Relaxed structures from a DFT study of Si on Ru's site at the coherent twin boundary on (111) in Ru (Fm-3m)

They can include metastable forms and reference structures, such as a clean host or a free molecule. Learned potentials proposed many of the starting structures, and made any amorphous part.

A guest at one site (Ru191Si), relaxed in r2SCAN:
192
Lattice="8.0305 -4.6364 0 0 9.2729 0 0 0 34.8831" pbc="T T T"
Ru 4.014 -2.316 0.041
Ru 6.694 -2.318 0.041
Ru 0 0 0.045
Ru 2.677 -0.001 0.039
Ru 5.354 0 0.045
Ru 1.338 2.319 0.039
Ru 4.016 2.319 0.039
Ru 6.69 2.318 0.041
Ru 0.001 4.634 0.041
Ru 2.677 4.636 0.045
Ru 5.353 4.634 0.041
Ru 1.34 6.957 0.041
Ru 5.354 -3.091 2.241
Ru 8.027 -3.091 2.23
Ru 4.017 -0.776 2.23
Ru 6.687 -0.77 2.228
Ru 2.677 1.545 2.23
Ru 5.357 1.545 2.23
Ru 1.337 3.867 2.23
Ru 4.017 3.867 2.23
Ru 6.697 3.867 2.228
Ru 0 6.182 2.241
Ru 2.677 6.176 2.228
Ru 1.337 8.497 2.23
Ru 5.36 -1.551 4.393
Ru 2.677 -1.531 4.431
Ru 1.347 0.777 4.397
Ru 4.007 0.777 4.397
Ru 6.7 0.77 4.393
Ru 0.012 3.084 4.431
Ru 2.677 3.082 4.397
Ru 5.341 3.084 4.431
Ru 8.024 3.085 4.393
Ru 1.336 5.417 4.393
Ru 4.017 5.417 4.393
Ru 6.684 5.407 4.393
Ru 4.01 -2.316 6.63
Ru 6.697 -2.315 6.63
Ru 0 0 6.622
Ru 2.677 -0.022 6.586
Ru 5.353 0 6.622
Ru 1.32 2.329 6.586
Ru 4.034 2.329 6.586
Ru 6.687 2.321 6.63
Ru 0 4.631 6.63
Ru 2.677 4.636 6.622
Ru 5.354 4.631 6.63
Ru 1.344 6.957 6.63
Ru 5.354 -3.091 8.762
Ru 1.333 -0.755 8.762
Ru 4.021 -0.755 8.762
Ru 6.692 -0.773 8.762
Ru 0.013 1.531 8.762
Si 2.677 1.545 8.762
Ru 5.341 1.531 8.762
Ru 1.357 3.86 8.762
Ru 3.997 3.86 8.762
Ru 6.692 3.864 8.762
Ru 0 6.182 8.762
Ru 2.677 6.182 8.762
Ru 4.01 -2.316 10.893
Ru 6.697 -2.315 10.893
Ru 0 0 10.902
Ru 2.677 -0.022 10.938
Ru 5.353 0 10.902
Ru 1.32 2.329 10.938
Ru 4.034 2.329 10.938
Ru 6.687 2.321 10.893
Ru 0 4.631 10.893
Ru 2.677 4.636 10.902
Ru 5.354 4.631 10.893
Ru 1.344 6.957 10.893
Ru 5.36 -1.551 13.131
Ru 2.677 -1.531 13.093
Ru 1.347 0.777 13.126
Ru 4.007 0.777 13.126
Ru 6.7 0.77 13.131
Ru 0.012 3.084 13.093
Ru 2.677 3.082 13.126
Ru 5.341 3.084 13.093
Ru 8.024 3.085 13.131
Ru 1.336 5.417 13.131
Ru 4.017 5.417 13.131
Ru 6.684 5.407 13.131
Ru 5.354 -3.091 15.282
Ru 8.027 -3.091 15.293
Ru 4.017 -0.776 15.293
Ru 6.687 -0.77 15.295
Ru 2.677 1.545 15.293
Ru 5.357 1.545 15.293
Ru 1.337 3.867 15.293
Ru 4.017 3.867 15.293
Ru 6.697 3.867 15.295
Ru 0 6.182 15.282
Ru 2.677 6.176 15.295
Ru 1.337 8.497 15.293
Ru 4.014 -2.316 17.482
Ru 6.694 -2.318 17.482
Ru 0 0 17.478
Ru 2.677 -0.001 17.484
Ru 5.354 0 17.478
Ru 1.338 2.319 17.484
Ru 4.016 2.319 17.484
Ru 6.69 2.318 17.482
Ru 0.001 4.634 17.482
Ru 2.677 4.636 17.478
Ru 5.353 4.634 17.482
Ru 1.34 6.957 17.482
Ru 6.692 -3.863 19.674
Ru 2.677 -1.546 19.672
Ru 5.354 -1.546 19.674
Ru 1.338 0.772 19.67
Ru 4.016 0.772 19.67
Ru 6.692 0.773 19.674
Ru -0.001 3.091 19.672
Ru 2.677 3.092 19.67
Ru 5.354 3.091 19.672
Ru 1.338 5.409 19.674
Ru 4.016 5.409 19.674
Ru 0 7.727 19.674
Ru 5.354 -3.091 21.838
Ru 1.339 -0.772 21.839
Ru 4.015 -0.772 21.839
Ru 6.691 -0.772 21.839
Ru 0.001 1.546 21.839
Ru 2.677 1.545 21.845
Ru 5.353 1.546 21.839
Ru 1.338 3.863 21.839
Ru 4.015 3.863 21.839
Ru 6.693 3.864 21.839
Ru 0 6.182 21.838
Ru 2.677 6.181 21.839
Ru 4.016 -2.318 24.066
Ru 6.692 -2.319 24.066
Ru 0 0 24.065
Ru 2.677 0.001 24.065
Ru 5.354 0 24.065
Ru 1.339 2.318 24.065
Ru 4.014 2.318 24.065
Ru 6.693 2.318 24.066
Ru 0 4.637 24.066
Ru 2.677 4.637 24.065
Ru 5.354 4.637 24.066
Ru 1.338 6.954 24.066
Ru 6.693 -3.864 26.203
Ru 2.677 -1.546 26.203
Ru 5.353 -1.545 26.203
Ru 1.338 0.773 26.203
Ru 4.015 0.773 26.203
Ru 6.692 0.773 26.203
Ru 0 3.091 26.203
Ru 2.677 3.091 26.203
Ru 5.354 3.091 26.203
Ru 1.339 5.409 26.203
Ru 4.015 5.409 26.203
Ru 0 7.728 26.203
Ru 4.016 -2.318 28.341
Ru 6.692 -2.319 28.341
Ru 0 0 28.341
Ru 2.677 0.001 28.342
Ru 5.354 0 28.341
Ru 1.339 2.318 28.342
Ru 4.014 2.318 28.342
Ru 6.693 2.318 28.341
Ru 0 4.637 28.341
Ru 2.677 4.637 28.341
Ru 5.354 4.637 28.341
Ru 1.338 6.954 28.341
Ru 5.354 -3.091 30.568
Ru 1.339 -0.772 30.567
Ru 4.015 -0.772 30.567
Ru 6.691 -0.772 30.568
Ru 0.001 1.546 30.567
Ru 2.677 1.545 30.561
Ru 5.353 1.546 30.567
Ru 1.338 3.863 30.567
Ru 4.015 3.863 30.567
Ru 6.693 3.864 30.568
Ru 0 6.182 30.568
Ru 2.677 6.181 30.568
Ru 6.692 -3.863 32.732
Ru 2.677 -1.546 32.735
Ru 5.354 -1.546 32.732
Ru 1.338 0.772 32.736
Ru 4.016 0.772 32.736
Ru 6.692 0.773 32.732
Ru -0.001 3.091 32.735
Ru 2.677 3.092 32.736
Ru 5.354 3.091 32.735
Ru 1.338 5.409 32.732
Ru 4.016 5.409 32.732
Ru 0 7.727 32.732

A guest at one site (Ru191Si), relaxed in r2SCAN:
192
Lattice="8.0305 -4.6364 0 0 9.2729 0 0 0 34.8831" pbc="T T T"
Ru 4.015 -2.318 0.04
Ru 6.693 -2.316 0.043
Ru 0 0 0.041
Ru 2.679 -0.002 0.043
Ru 1.338 2.321 0.043
Ru 4.016 2.319 0.04
Ru 6.69 2.318 0.043
Ru 0 4.636 0.04
Ru 5.352 4.635 0.043
Ru 1.341 6.954 0.043
Ru 5.354 0 0.05
Ru 2.677 4.636 0.05
Ru 1.334 -0.77 2.232
Ru 4.02 -0.773 2.228
Ru 6.69 -0.769 2.228
Ru 0 1.54 2.232
Ru 5.351 1.541 2.228
Ru 1.341 3.868 2.228
Ru 4.011 3.864 2.228
Ru 6.696 3.866 2.232
Ru 2.679 6.178 2.228
Ru 5.362 -3.096 2.255
Ru 2.668 1.54 2.255
Ru 0 6.192 2.255
Ru 6.684 -3.859 4.399
Ru 5.355 -1.552 4.399
Ru 2.673 -1.543 4.404
Ru 1.346 0.777 4.399
Ru 4.009 0.775 4.399
Ru 6.697 0.777 4.399
Ru 0 3.086 4.404
Ru 2.676 3.085 4.399
Ru 5.358 3.093 4.404
Ru 1.333 5.413 4.399
Ru 4.021 5.412 4.399
Ru 0 7.718 4.399
Ru 4.013 -2.317 6.628
Ru 6.683 -2.294 6.618
Si 0 0 6.562
Ru 2.703 -0.004 6.618
Ru 5.354 0 6.629
Ru 1.347 2.343 6.618
Ru 4.018 2.32 6.628
Ru 6.675 2.298 6.618
Ru 0 4.634 6.628
Ru 2.677 4.636 6.629
Ru 5.328 4.632 6.618
Ru 1.355 6.935 6.618
Ru 5.356 -3.092 8.757
Ru 1.322 -0.763 8.755
Ru 4.016 -0.773 8.765
Ru 6.693 -0.772 8.765
Ru 0 1.526 8.755
Ru 2.675 1.544 8.757
Ru 5.353 1.546 8.765
Ru 1.338 3.864 8.765
Ru 4.015 3.863 8.765
Ru 6.709 3.873 8.755
Ru 0 6.185 8.757
Ru 2.678 6.182 8.765
Ru 4.015 -2.318 10.888
Ru 6.707 -2.307 10.903
Ru 0 0 10.89
Ru 2.679 -0.019 10.903
Ru 5.354 0 10.901
Ru 1.323 2.33 10.903
Ru 4.016 2.319 10.888
Ru 6.675 2.326 10.903
Ru 0 4.636 10.888
Ru 2.677 4.636 10.901
Ru 5.351 4.618 10.903
Ru 1.356 6.962 10.903
Ru 6.688 -3.861 13.127
Ru 2.674 -1.544 13.118
Ru 5.357 -1.55 13.122
Ru 1.342 0.775 13.127
Ru 4.01 0.773 13.122
Ru 6.695 0.777 13.122
Ru 0 3.088 13.118
Ru 2.674 3.086 13.122
Ru 5.356 3.092 13.118
Ru 1.336 5.414 13.122
Ru 4.021 5.409 13.122
Ru 0 7.723 13.127
Ru 5.353 -3.091 15.289
Ru 1.338 -0.773 15.289
Ru 4.015 -0.772 15.293
Ru 6.692 -0.773 15.293
Ru 0 1.545 15.289
Ru 2.677 1.546 15.289
Ru 5.354 1.545 15.293
Ru 1.339 3.863 15.293
Ru 4.015 3.864 15.293
Ru 6.692 3.864 15.289
Ru 0 6.181 15.289
Ru 2.676 6.182 15.293
Ru 4.016 -2.318 17.482
Ru 6.691 -2.318 17.481
Ru 0 0 17.48
Ru 2.678 0 17.481
Ru 5.354 0 17.481
Ru 1.339 2.319 17.481
Ru 4.015 2.318 17.482
Ru 6.692 2.317 17.481
Ru 0 4.637 17.482
Ru 2.677 4.636 17.481
Ru 5.353 4.637 17.481
Ru 1.338 6.954 17.481
Ru 6.693 -3.864 19.673
Ru 2.676 -1.545 19.673
Ru 5.354 -1.546 19.673
Ru 1.338 0.772 19.673
Ru 4.015 0.773 19.673
Ru 6.692 0.773 19.673
Ru 0 3.09 19.673
Ru 2.677 3.091 19.673
Ru 5.354 3.091 19.673
Ru 1.338 5.41 19.673
Ru 4.016 5.409 19.673
Ru 0 7.728 19.673
Ru 5.354 -3.091 21.839
Ru 1.339 -0.773 21.839
Ru 4.015 -0.773 21.839
Ru 6.692 -0.773 21.839
Ru 0 1.547 21.839
Ru 2.676 1.545 21.839
Ru 5.354 1.546 21.839
Ru 1.338 3.864 21.839
Ru 4.015 3.864 21.839
Ru 6.691 3.863 21.839
Ru 0 6.182 21.839
Ru 2.677 6.182 21.839
Ru 4.016 -2.319 24.066
Ru 6.692 -2.319 24.066
Ru 0 0 24.066
Ru 2.677 0.001 24.066
Ru 5.354 0 24.066
Ru 1.339 2.318 24.066
Ru 4.014 2.318 24.066
Ru 6.693 2.318 24.066
Ru 0 4.637 24.066
Ru 2.677 4.636 24.066
Ru 5.354 4.637 24.066
Ru 1.338 6.955 24.066
Ru 6.692 -3.864 26.204
Ru 2.677 -1.545 26.204
Ru 5.354 -1.545 26.204
Ru 1.338 0.773 26.204
Ru 4.016 0.773 26.204
Ru 6.692 0.772 26.204
Ru 0 3.091 26.204
Ru 2.677 3.091 26.204
Ru 5.354 3.091 26.204
Ru 1.339 5.409 26.204
Ru 4.015 5.409 26.204
Ru 0 7.727 26.204
Ru 4.015 -2.318 28.342
Ru 6.692 -2.319 28.341
Ru 0 0 28.34
Ru 2.677 0 28.341
Ru 5.354 0 28.343
Ru 1.339 2.318 28.341
Ru 4.015 2.318 28.342
Ru 6.693 2.318 28.341
Ru 0 4.637 28.342
Ru 2.677 4.636 28.343
Ru 5.354 4.637 28.341
Ru 1.338 6.955 28.341
Ru 5.353 -3.09 30.57
Ru 1.339 -0.773 30.57
Ru 4.015 -0.773 30.568
Ru 6.692 -0.773 30.568
Ru 0 1.546 30.57
Ru 2.678 1.546 30.57
Ru 5.354 1.545 30.568
Ru 1.338 3.864 30.568
Ru 4.015 3.864 30.568
Ru 6.692 3.863 30.57
Ru 0 6.181 30.57
Ru 2.677 6.182 30.568
Ru 6.692 -3.863 32.734
Ru 2.676 -1.545 32.737
Ru 5.354 -1.547 32.734
Ru 1.339 0.773 32.734
Ru 4.014 0.773 32.734
Ru 6.693 0.774 32.734
Ru 0 3.09 32.737
Ru 2.677 3.089 32.734
Ru 5.355 3.092 32.737
Ru 1.337 5.41 32.734
Ru 4.017 5.41 32.734
Ru 0 7.727 32.734

A guest at one site (Ru191Si), relaxed in r2SCAN:
192
Lattice="8.0305 -4.6364 0 0 9.2729 0 0 0 34.8831" pbc="T T T"
Ru 0.005 0.003 0.04
Ru 2.672 0.003 0.04
Ru 5.362 0 0.036
Ru 8.027 0.007 0.036
Ru 1.338 2.312 0.04
Ru 6.688 2.311 0.036
Ru 2.681 4.644 0.036
Ru 5.345 4.636 0.036
Ru 4.02 6.948 0.036
Ru 6.702 -2.324 0.065
Ru 4.005 2.313 0.065
Ru 1.338 6.966 0.065
Ru 5.359 -3.087 2.232
Ru 8.021 -3.086 2.214
Ru 4.009 -0.769 2.242
Ru 6.691 -0.779 2.232
Ru 5.349 1.549 2.232
Ru 2.686 1.551 2.214
Ru 1.338 3.856 2.242
Ru 4.016 3.858 2.232
Ru 6.699 3.867 2.242
Ru 0.006 6.184 2.232
Ru 2.671 6.184 2.232
Ru 1.338 8.49 2.214
Ru 5.354 -1.546 4.4
Ru 8.022 -1.533 4.401
Si 1.338 0.773 4.397
Ru 4.03 0.774 4.401
Ru 6.692 0.773 4.393
Ru 2.685 3.103 4.401
Ru 5.353 3.091 4.4
Ru 8.024 3.078 4.401
Ru 1.338 5.41 4.4
Ru 4.015 5.409 4.393
Ru 6.677 5.41 4.401
Ru 2.683 7.714 4.401
Ru 4.015 -2.304 6.624
Ru 6.696 -2.32 6.623
Ru 2.693 -0.009 6.631
Ru 5.342 -0.007 6.624
Ru 1.338 2.337 6.631
Ru 4.012 2.316 6.623
Ru 6.692 2.332 6.624
Ru 0.012 4.629 6.624
Ru 2.665 4.629 6.624
Ru 5.366 4.63 6.624
Ru 8.015 4.627 6.631
Ru 1.338 6.959 6.623
Ru 4.008 -0.769 8.747
Ru 1.338 3.856 8.747
Ru 6.699 3.868 8.747
Ru 5.352 -3.089 8.762
Ru 1.338 -0.773 8.762
Ru 6.69 -0.772 8.762
Ru 0 1.546 8.762
Ru 2.677 1.546 8.762
Ru 5.355 1.547 8.762
Ru 4.018 3.864 8.762
Ru 0.001 6.18 8.762
Ru 2.676 6.18 8.762
Ru 6.693 -2.319 10.892
Ru 0.002 0.001 10.905
Ru 2.675 0.001 10.905
Ru 5.353 0.003 10.896
Ru 8.029 -0.002 10.896
Ru 1.338 2.316 10.905
Ru 4.015 2.318 10.892
Ru 6.695 2.318 10.896
Ru 2.679 4.634 10.896
Ru 5.355 4.639 10.896
Ru 1.338 6.955 10.892
Ru 4.012 6.954 10.896
Ru 2.678 -1.545 13.125
Ru 5.352 -1.545 13.124
Ru 1.338 0.773 13.122
Ru 4.016 0.771 13.125
Ru 6.692 0.773 13.12
Ru 0.001 3.092 13.125
Ru 2.676 3.092 13.125
Ru 5.355 3.092 13.124
Ru 8.029 3.091 13.125
Ru 1.338 5.408 13.124
Ru 4.015 5.409 13.12
Ru 6.692 5.408 13.125
Ru 5.354 -3.091 15.291
Ru 8.03 -3.09 15.291
Ru 4.015 -0.773 15.288
Ru 6.692 -0.773 15.291
Ru 2.678 1.546 15.291
Ru 5.354 1.546 15.291
Ru 1.338 3.864 15.288
Ru 4.015 3.864 15.291
Ru 6.692 3.864 15.288
Ru 0 6.182 15.291
Ru 2.677 6.182 15.291
Ru 1.338 8.499 15.291
Ru 4.015 -2.319 17.482
Ru 6.692 -2.318 17.481
Ru 0 0 17.482
Ru 2.676 0 17.482
Ru 5.354 0.001 17.482
Ru 1.338 2.318 17.482
Ru 4.016 2.318 17.481
Ru 6.693 2.318 17.482
Ru -0.001 4.636 17.482
Ru 2.677 4.636 17.482
Ru 5.354 4.637 17.482
Ru 1.338 6.954 17.481
Ru 6.692 -3.864 19.673
Ru 2.677 -1.546 19.673
Ru 5.354 -1.545 19.673
Ru 1.338 0.773 19.673
Ru 4.016 0.772 19.673
Ru 6.692 0.773 19.673
Ru 0 3.091 19.673
Ru 2.677 3.091 19.673
Ru 5.354 3.091 19.673
Ru 1.338 5.409 19.673
Ru 4.015 5.409 19.673
Ru -0.001 7.727 19.673
Ru 5.354 -3.091 21.84
Ru 1.338 -0.773 21.839
Ru 4.015 -0.773 21.839
Ru 6.692 -0.773 21.84
Ru 0 1.545 21.839
Ru 2.677 1.545 21.839
Ru 5.353 1.546 21.84
Ru 1.338 3.864 21.839
Ru 4.015 3.863 21.84
Ru 6.692 3.864 21.839
Ru 0.001 6.182 21.84
Ru 2.676 6.182 21.84
Ru 4.015 -2.318 24.066
Ru 6.692 -2.318 24.066
Ru 0 0 24.066
Ru 2.677 0 24.066
Ru 5.354 0 24.066
Ru 1.338 2.318 24.066
Ru 4.016 2.318 24.066
Ru 6.692 2.318 24.066
Ru 0 4.636 24.066
Ru 2.677 4.636 24.066
Ru 5.354 4.637 24.066
Ru 1.338 6.954 24.066
Ru 6.692 -3.863 26.204
Ru 2.676 -1.546 26.204
Ru 5.354 -1.546 26.204
Ru 1.338 0.773 26.202
Ru 4.015 0.773 26.204
Ru 6.692 0.773 26.204
Ru 0 3.091 26.204
Ru 2.677 3.091 26.204
Ru 5.353 3.091 26.204
Ru 1.338 5.41 26.204
Ru 4.015 5.409 26.204
Ru 0 7.727 26.204
Ru 4.015 -2.318 28.341
Ru 6.691 -2.317 28.343
Ru 2.679 -0.001 28.343
Ru 5.353 0 28.341
Ru 1.338 2.32 28.343
Ru 4.017 2.319 28.343
Ru 6.692 2.319 28.341
Ru 0.001 4.636 28.341
Ru 2.676 4.636 28.341
Ru 5.354 4.636 28.341
Ru 8.029 4.635 28.343
Ru 1.338 6.953 28.343
Ru 5.355 -3.091 30.568
Ru 1.338 -0.772 30.565
Ru 4.014 -0.772 30.571
Ru 6.693 -0.774 30.568
Ru 0 1.545 30.565
Ru 2.677 1.545 30.565
Ru 5.352 1.546 30.568
Ru 1.338 3.862 30.571
Ru 4.015 3.863 30.568
Ru 6.693 3.864 30.571
Ru 0.001 6.183 30.568
Ru 2.676 6.183 30.568
Ru 2.679 -1.546 32.733
Ru 5.351 -1.544 32.731
Ru 1.338 0.773 32.733
Ru 4.017 0.771 32.733
Ru 6.692 0.773 32.743
Ru 0 3.093 32.733
Ru 2.677 3.093 32.733
Ru 5.356 3.092 32.731
Ru 8.028 3.09 32.733
Ru 1.338 5.406 32.731
Ru 4.015 5.409 32.743
Ru 6.69 5.408 32.733

A guest at one site (Ru191Si), relaxed in r2SCAN:
192
Lattice="8.0305 -4.6364 0 0 9.2729 0 0 0 34.8831" pbc="T T T"
Ru 4.011 -2.315 0.041
Ru 6.697 -2.316 0.041
Ru 0.005 0.003 0.045
Ru 2.677 -0.009 0.032
Ru 5.349 0.003 0.045
Ru 1.33 2.323 0.032
Ru 4.023 2.323 0.032
Ru 6.687 2.32 0.041
Ru 0.001 4.631 0.041
Ru 2.677 4.631 0.045
Ru 5.353 4.631 0.041
Ru 1.343 6.958 0.041
Ru 5.354 -3.091 2.231
Ru 8.014 -3.091 2.232
Ru 4.024 -0.787 2.232
Ru 6.691 -0.772 2.232
Si 2.677 1.545 2.228
Ru 5.37 1.546 2.232
Ru 1.33 3.878 2.232
Ru 4.024 3.878 2.232
Ru 6.693 3.864 2.232
Ru 0 6.182 2.231
Ru 2.677 6.181 2.232
Ru 1.33 8.486 2.232
Ru 6.697 -3.866 4.399
Ru 2.677 -1.541 4.39
Ru 5.354 -1.54 4.399
Ru 1.333 0.77 4.413
Ru 4.02 0.77 4.413
Ru 6.688 0.77 4.399
Ru 0.004 3.089 4.39
Ru 2.677 3.097 4.413
Ru 5.35 3.089 4.39
Ru 1.343 5.406 4.399
Ru 4.011 5.406 4.399
Ru 0 7.733 4.399
Ru 6.684 -2.319 6.628
Ru 0.011 0.007 6.594
Ru 2.677 0.005 6.624
Ru 5.342 0.007 6.594
Ru 8.028 0.007 6.628
Ru 1.343 2.316 6.624
Ru 4.011 2.316 6.624
Ru 6.7 2.317 6.628
Ru 2.677 4.623 6.594
Ru 5.357 4.644 6.628
Ru 1.334 6.948 6.628
Ru 4.02 6.948 6.628
Ru 5.354 -3.091 8.755
Ru 1.337 -0.772 8.759
Ru 4.017 -0.772 8.759
Ru 6.691 -0.772 8.762
Ru 0 1.544 8.759
Ru 2.677 1.545 8.761
Ru 5.354 1.544 8.759
Ru 1.34 3.864 8.759
Ru 4.014 3.864 8.759
Ru 6.693 3.864 8.762
Ru 0 6.182 8.755
Ru 2.677 6.181 8.762
Ru 4.012 -2.315 10.901
Ru 6.696 -2.317 10.901
Ru 2.677 -0.004 10.897
Ru 5.355 -0.001 10.893
Ru 1.335 2.32 10.897
Ru 4.019 2.32 10.897
Ru 6.688 2.319 10.901
Ru 0.001 4.632 10.901
Ru 2.677 4.638 10.893
Ru 5.353 4.632 10.901
Ru 8.029 4.636 10.893
Ru 1.342 6.958 10.901
Ru 6.691 -3.863 13.124
Ru 2.677 -1.545 13.122
Ru 5.353 -1.547 13.124
Ru 1.34 0.773 13.124
Ru 4.014 0.773 13.124
Ru 6.693 0.774 13.124
Ru 0.001 3.091 13.122
Ru 2.677 3.089 13.124
Ru 5.353 3.091 13.122
Ru 1.337 5.41 13.124
Ru 4.017 5.41 13.124
Ru 0 7.726 13.124
Ru 5.354 -3.091 15.289
Ru 1.338 -0.773 15.291
Ru 4.016 -0.773 15.291
Ru 6.692 -0.773 15.291
Ru 0 1.545 15.291
Ru 2.677 1.545 15.287
Ru 5.354 1.545 15.291
Ru 1.339 3.864 15.291
Ru 4.015 3.864 15.291
Ru 6.692 3.864 15.291
Ru 0 6.182 15.289
Ru 2.677 6.182 15.291
Ru 4.015 -2.318 17.482
Ru 6.692 -2.318 17.482
Ru 0 0 17.481
Ru 2.677 0 17.482
Ru 5.354 0 17.481
Ru 1.339 2.318 17.482
Ru 4.015 2.318 17.482
Ru 6.692 2.318 17.482
Ru 0 4.636 17.482
Ru 2.677 4.637 17.481
Ru 5.354 4.636 17.482
Ru 1.338 6.955 17.482
Ru 6.692 -3.864 19.673
Ru 2.677 -1.546 19.674
Ru 5.354 -1.545 19.673
Ru 1.338 0.773 19.673
Ru 4.015 0.773 19.673
Ru 6.692 0.773 19.673
Ru 0 3.091 19.674
Ru 2.677 3.091 19.673
Ru 5.354 3.091 19.674
Ru 1.339 5.409 19.673
Ru 4.015 5.409 19.673
Ru 0 7.728 19.673
Ru 5.354 -3.091 21.84
Ru 1.339 -0.773 21.84
Ru 4.015 -0.773 21.84
Ru 6.692 -0.773 21.84
Ru 0 1.546 21.84
Ru 2.677 1.545 21.84
Ru 5.353 1.546 21.84
Ru 1.338 3.863 21.84
Ru 4.015 3.863 21.84
Ru 6.692 3.864 21.84
Ru 0 6.182 21.84
Ru 2.677 6.182 21.84
Ru 4.016 -2.319 24.066
Ru 6.692 -2.318 24.066
Ru 0 0 24.067
Ru 2.677 0 24.066
Ru 5.353 0 24.067
Ru 1.339 2.318 24.066
Ru 4.015 2.318 24.066
Ru 6.693 2.318 24.066
Ru 0 4.637 24.066
Ru 2.677 4.636 24.067
Ru 5.354 4.637 24.066
Ru 1.338 6.954 24.066
Ru 6.693 -3.864 26.204
Ru 2.677 -1.546 26.205
Ru 5.354 -1.545 26.204
Ru 1.338 0.773 26.206
Ru 4.016 0.773 26.206
Ru 6.692 0.773 26.204
Ru -0.001 3.091 26.205
Ru 2.677 3.091 26.206
Ru 5.354 3.091 26.205
Ru 1.339 5.409 26.204
Ru 4.015 5.409 26.204
Ru 0 7.728 26.204
Ru 4.013 -2.317 28.342
Ru 6.695 -2.317 28.342
Ru 0.001 0.001 28.347
Ru 2.677 -0.002 28.341
Ru 5.353 0.001 28.347
Ru 1.337 2.319 28.341
Ru 4.017 2.319 28.341
Ru 6.69 2.319 28.342
Ru 0.001 4.634 28.342
Ru 2.677 4.635 28.347
Ru 5.353 4.634 28.342
Ru 1.34 6.956 28.342
Ru 5.354 -3.091 30.575
Ru 8.029 -3.093 30.567
Ru 4.018 -0.773 30.567
Ru 6.691 -0.772 30.566
Ru 2.677 1.545 30.567
Ru 5.355 1.544 30.567
Ru 1.339 3.866 30.567
Ru 4.015 3.866 30.567
Ru 6.694 3.865 30.566
Ru 0 6.182 30.575
Ru 2.677 6.18 30.566
Ru 1.336 8.5 30.567
Ru 5.357 -1.551 32.731
Ru 1.343 0.775 32.733
Ru 4.011 0.775 32.733
Ru 6.698 0.773 32.731
Ru 2.677 3.085 32.733
Ru 8.028 3.086 32.731
Ru 1.335 5.414 32.731
Ru 4.018 5.414 32.731
Ru 6.686 5.409 32.731
Ru 2.677 -1.532 32.759
Ru 0.012 3.084 32.759
Ru 5.342 3.084 32.759
